Relaxed crystal structures

MnRu2Al3 (P-3m1), relaxed in r2SCAN:
{"group": "P-3m1", "cell": {"a": 4.221, "c": 5.212}, "sites": [["Mn", "1a", 0, 0, 0], ["Ru", "2d", "1/3", "2/3", 0.6812], ["Al", "1b", 0, 0, 0.5], ["Al", "2d", "1/3", "2/3", 0.1846]]}

Fe3Ru4Al8 (R-3m), relaxed in r2SCAN:
{"group": "R-3m", "cell": {"a": 8.337, "c": 20.287}, "sites": [["Fe", "9d", 0.5, 0, 0.5], ["Fe", "9e", 0.5, 0, 0], ["Ru", "6c", 0, 0, 0.2421], ["Ru", "18h", 0.1659, 0.8341, 0.5838], ["Al", "6c", 0, 0, 0.1158], ["Al", "6c", 0, 0, 0.3694], ["Al", "18h", 0.1624, 0.8376, 0.4588], ["Al", "18h", 0.1643, 0.8357, 0.7087]]}

FeRu6Sn14 (Im-3m), relaxed in r2SCAN:
{"group": "Im-3m", "cell": {"a": 9.44}, "sites": [["Fe", "2a", 0, 0, 0], ["Ru", "12e", 0.343, 0, 0], ["Sn", "12d", 0.25, 0, 0.5], ["Sn", "16f", 0.1638, 0.1638, 0.1638]]}

FeRu2RhAl5 (Cmcm), relaxed in r2SCAN:
{"group": "Cmcm", "cell": {"a": 4.318, "b": 25.685, "c": 4.319}, "sites": [["Fe", "4c", 0, 0.3055, 0.25], ["Rh", "4c", 0, 0.1962, 0.25], ["Ru", "4c", 0, 0.4174, 0.25], ["Ru", "4c", 0, 0.0806, 0.25], ["Al", "4c", 0, 0.75, 0.25], ["Al", "4c", 0, 0.8615, 0.25], ["Al", "4c", 0, 0.6386, 0.25], ["Al", "4c", 0, 0.9689, 0.25], ["Al", "4c", 0, 0.5314, 0.25]]}

Sc8Fe3Ru4 (Pm-3m), relaxed in PBEsol:
{"group": "Pm-3m", "cell": {"a": 6.261}, "sites": [["Fe", "3c", 0, 0.5, 0.5], ["Ru", "3d", 0.5, 0, 0], ["Ru", "1b", 0.5, 0.5, 0.5], ["Sc", "8g", 0.2515, 0.2515, 0.2515]]}

Co2RuBe3 (C2/m), relaxed in r2SCAN:
{"group": "C2/m", "cell": {"a": 6.703, "b": 3.691, "c": 4.659, "beta": 93.18}, "sites": [["Co", "4i", 0.3272, 0, 0.6551], ["Ru", "2a", 0, 0, 0], ["Be", "2c", 0, 0, 0.5], ["Be", "4i", 0.3354, 0, 0.1669]]}

Mg3Co2Ru (Fd-3m), relaxed in r2SCAN:
{"group": "Fd-3m", "origin": 2, "cell": {"a": 11.527}, "sites": [["Mg", "48f", 0.3267, 0.125, 0.125], ["Co", "32e", 0.2948, 0.2948, 0.2948], ["Ru", "16d", 0.5, 0.5, 0.5]]}

Mg3Co2Ru (P-3m1), relaxed in r2SCAN:
{"group": "P-3m1", "cell": {"a": 4.357, "c": 5.54}, "sites": [["Ru", "1a", 0, 0, 0], ["Co", "2d", "1/3", "2/3", 0.838], ["Mg", "1b", 0, 0, 0.5], ["Mg", "2d", "1/3", "2/3", 0.289]]}

Mg3Co2Ru (P-3m1), no spin, relaxed in r2SCAN:
{"group": "P-3m1", "cell": {"a": 4.285, "c": 5.335}, "sites": [["Ru", "1a", 0, 0, 0], ["Co", "2d", "1/3", "2/3", 0.8474], ["Mg", "1b", 0, 0, 0.5], ["Mg", "2d", "1/3", "2/3", 0.3047]]}

Mg3Co2Ru (P-3m1), relaxed in PBEsol:
{"group": "P-3m1", "cell": {"a": 4.284, "c": 5.396}, "sites": [["Ru", "1a", 0, 0, 0], ["Co", "2d", "1/3", "2/3", 0.8438], ["Mg", "1b", 0, 0, 0.5], ["Mg", "2d", "1/3", "2/3", 0.2992]]}

Fe2Ru2CuGa7 (C2), relaxed in r2SCAN:
{"group": "C2", "cell": {"a": 8.644, "b": 8.038, "c": 4.726, "beta": 89.26}, "sites": [["Ru", "2a", 0, -0.0229, 0], ["Ru", "2b", 0, 0.5, 0.5], ["Fe", "4c", 0.2547, 0.2375, 0.2565], ["Cu", "2a", 0, 0.3119, 0], ["Ga", "2a", 0, 0.6464, 0], ["Ga", "2b", 0, 0.8252, 0.5], ["Ga", "2b", 0, 0.1783, 0.5], ["Ga", "4c", 0.2549, 0.5662, 0.2499], ["Ga", "4c", 0.2588, 0.9079, 0.2413]]}

LaFeRuGe2 (I-4m2), no spin, relaxed in r2SCAN:
{"group": "I-4m2", "cell": {"a": 4.217, "c": 10.159}, "sites": [["La", "2a", 0, 0, 0], ["Fe", "2c", 0, 0.5, 0.25], ["Ru", "2d", 0, 0.5, 0.75], ["Ge", "4e", 0, 0, 0.3609]]}

CaLa2Fe3Ru3Ge6 (I-4m2), relaxed in r2SCAN:
{"group": "I-4m2", "cell": {"a": 4.075, "c": 32.799}, "sites": [["Ca", "2a", 0, 0, 0], ["La", "4e", 0, 0, 0.3343], ["Fe", "4f", 0, 0.5, 0.0816], ["Fe", "2d", 0, 0.5, 0.75], ["Ru", "2c", 0, 0.5, 0.25], ["Ru", "4f", 0, 0.5, 0.582], ["Ge", "4e", 0, 0, 0.1236], ["Ge", "4e", 0, 0, 0.208], ["Ge", "4e", 0, 0, 0.4601]]}

CaLa2Fe3Ru3Si6 (I-4m2), relaxed in r2SCAN:
{"group": "I-4m2", "cell": {"a": 4.054, "c": 31.13}, "sites": [["Ca", "2a", 0, 0, 0], ["La", "4e", 0, 0, 0.3347], ["Fe", "4f", 0, 0.5, 0.0814], ["Fe", "2d", 0, 0.5, 0.75], ["Ru", "2c", 0, 0.5, 0.25], ["Ru", "4f", 0, 0.5, 0.5813], ["Si", "4e", 0, 0, 0.1217], ["Si", "4e", 0, 0, 0.2095], ["Si", "4e", 0, 0, 0.4591]]}
